Relaxed surfaces of Sc5SeTe4 (I4/mmm)

Miller indices refer to the conventional cell with roughly a = 4.0 Å, c = 30.0 Å. A slab's termination, or an adsorbate's site, needn't be the most stable one. Unless it was free, the lattice is the bulk crystal's, which may come from another functional.

A (001) slab (Sc5SeTe4), relaxed in r2SCAN+rVV10 with the first 2 atoms held:
10
Lattice="3.9998 0 0 0 3.9998 0 0 0 27.3553" pbc="T T F"
Sc 2 2 13.051
Te 0 0 13.495
Te 0 0 7.309
Sc 2 2 7.97
Sc 0 0 10.395
Se 2 2 10.498
Te 2 2 16.228
Sc 0 0 17.016
Sc 2 2 19.121
Te 0 0 19.949
